Crystal record: Fr2RbAgF6 (Fm-3m)

This crystal was derived from Fr2KAgF6 (Fm-3m; itself a constructed crystal) by replacing K by Rb.

We optimised the atoms and lattice with plane-wave r2SCAN in our DFT code, keeping the symmetry. For comparison we relaxed it with the hybrid HSE06 (our DFT code), PBEsol (our DFT code) and the machine-learned potential PET-MAD-S 1.6.

Computing times, on virtual CPUs of a shared AMD EPYC server
Method | k-points | One run
r2SCAN (our DFT code) | 6×6×6 | 31 s on 1 CPU
PBEsol (our DFT code) | 6×6×6 | 26 s on 1 CPU
OFR2 (VASP) | 6×6×6 | not given
r2SCAN+D3(BJ)-ATM (our DFT code) | 6×6×6 | 20 s on 1 CPU
HSE06 (our DFT code) | 6×6×6 | 38 s on 8 CPUs
PET-MAD-S 1.6 | n/a | under 1 s on 1 CPU
One run is the wall time to compute the 10-atom cell from scratch, at fixed geometry with those k-points, plus any analysis of its bands, orbitals and charges, which differs between methods.

HSE06 tends to make a metal's bands too wide and its moments too large, so a GGA is often nearer to measurement. The density of states is a broadened average over interpolated bands, and can be 20% or more from the value at the Fermi level itself. A review of the runs doubts the density of states, as the average over energy may be far from the value at the Fermi level itself, and can even change the other way.

Method | Formation energy (eV/atom) | Volume per atom (Å³) | Density of states at E_F (states/eV per atom) | Highest phonon at Γ (cm⁻¹)
r2SCAN | −2.256 | 21.20 | 1.02 | 440
HSE06 | −1.980 | 21.75 | 1.02 | 453
PBEsol | −2.061 | 20.80 | 0.99 | 433
PET-MAD-S 1.6 | −2.366 | 20.52 | n/a | 447

It has no band gap in r2SCAN, and the states at the Fermi level are mainly F p and Ag d. It has none in HSE06 either.

At 0 K, r2SCAN finds it unstable, with imaginary vibration at the zone centre (down to 115i cm⁻¹).

The crystal is cubic, Fm-3m (No. 225), with a = 9.465 Å. Its sites are F 24e (0, 0, 0.279); Rb 4a (0, 0, 0); Ag 4b (0, 0, 1/2); Fr 8c (1/4, 1/4, 1/4).